Relaxed crystal structures

ZnAl2S4 (I-4), relaxed in r2SCANh:
{"group": "I-4", "cell": {"a": 5.311, "c": 10.338}, "sites": [["Zn", "2a", 0, 0, 0], ["Al", "2b", 0, 0, 0.5], ["Al", "2c", 0, 0.5, 0.25], ["S", "8g", 0.2435, 0.2426, 0.629]]}

LiZnPS4 (I-4), relaxed in r2SCANh:
{"group": "I-4", "cell": {"a": 5.771, "c": 8.959}, "sites": [["Zn", "2a", 0, 0, 0], ["Li", "2b", 0, 0, 0.5], ["P", "2c", 0, 0.5, 0.25], ["S", "8g", 0.291, 0.2227, 0.6342]]}

Li2ZnCl4 (I-4), relaxed in r2SCANh:
{"group": "I-4", "cell": {"a": 5.39, "c": 10.971}, "sites": [["Zn", "2a", 0, 0, 0], ["Li", "2b", 0, 0, 0.5], ["Li", "2c", 0, 0.5, 0.25], ["Cl", "8g", 0.2594, 0.256, 0.6214]]}

Na2ZnCl4 (I-4), relaxed in r2SCANh:
{"group": "I-4", "cell": {"a": 5.825, "c": 12.093}, "sites": [["Zn", "2a", 0, 0, 0], ["Na", "2b", 0, 0, 0.5], ["Na", "2c", 0, 0.5, 0.25], ["Cl", "8g", 0.2755, 0.2831, 0.613]]}

CsLiZnCl4 (I-4), relaxed in r2SCANh:
{"group": "I-4", "cell": {"a": 7.109, "c": 8.86}, "sites": [["Zn", "2a", 0, 0, 0], ["Cs", "2b", 0, 0, 0.5], ["Li", "2c", 0, 0.5, 0.25], ["Cl", "8g", 0.1398, 0.2216, 0.1472]]}

RbLiZnCl4 (I-4), relaxed in r2SCANh:
{"group": "I-4", "cell": {"a": 6.921, "c": 8.383}, "sites": [["Zn", "2a", 0, 0, 0], ["Rb", "2b", 0, 0, 0.5], ["Li", "2c", 0, 0.5, 0.25], ["Cl", "8g", 0.1622, 0.2159, 0.1545]]}

CsNaZnCl4 (I-4), relaxed in r2SCANh:
{"group": "I-4", "cell": {"a": 7.324, "c": 8.633}, "sites": [["Zn", "2a", 0, 0, 0], ["Cs", "2b", 0, 0, 0.5], ["Na", "2c", 0, 0.5, 0.25], ["Cl", "8g", 0.1664, 0.1948, 0.1493]]}

Li2ZnI4 (I-4), relaxed in r2SCANh:
{"group": "I-4", "cell": {"a": 6.252, "c": 12.619}, "sites": [["Zn", "2a", 0, 0, 0], ["Li", "2b", 0, 0, 0.5], ["Li", "2c", 0, 0.5, 0.25], ["I", "8g", 0.2551, 0.2673, 0.624]]}

KLiZnCl4 (I-4), relaxed in r2SCANh:
{"group": "I-4", "cell": {"a": 6.775, "c": 8.046}, "sites": [["Zn", "2a", 0, 0, 0], ["K", "2b", 0, 0, 0.5], ["Li", "2c", 0, 0.5, 0.25], ["Cl", "8g", 0.177, 0.2128, 0.1595]]}

NaLiZnCl4 (I-4), relaxed in r2SCANh:
{"group": "I-4", "cell": {"a": 6.202, "c": 8.874}, "sites": [["Zn", "2a", 0, 0, 0], ["Na", "2b", 0, 0, 0.5], ["Li", "2c", 0, 0.5, 0.25], ["Cl", "8g", 0.209, 0.2266, 0.1385]]}

KLiZnCl4 (P2), relaxed in r2SCANh:
{"group": "P2", "cell": {"a": 5.182, "b": 5.287, "c": 7.238, "beta": 111.16}, "sites": [["Zn", "1a", 0, 0, 0], ["Li", "1c", 0.5, 0.5224, 0], ["K", "1b", 0, 0.2597, 0.5], ["Cl", "2e", 0.3437, 0.2547, 0.2015], ["Cl", "2e", 0.8623, 0.7687, 0.2118]]}

KLiZnCl4 (I222), relaxed in r2SCANh:
{"group": "I222", "cell": {"a": 7.771, "b": 7.666, "c": 6.153}, "sites": [["Zn", "2a", 0, 0, 0], ["K", "2b", 0.5, 0, 0], ["Li", "2c", 0, 0, 0.5], ["Cl", "8k", 0.1598, 0.1603, 0.237]]}
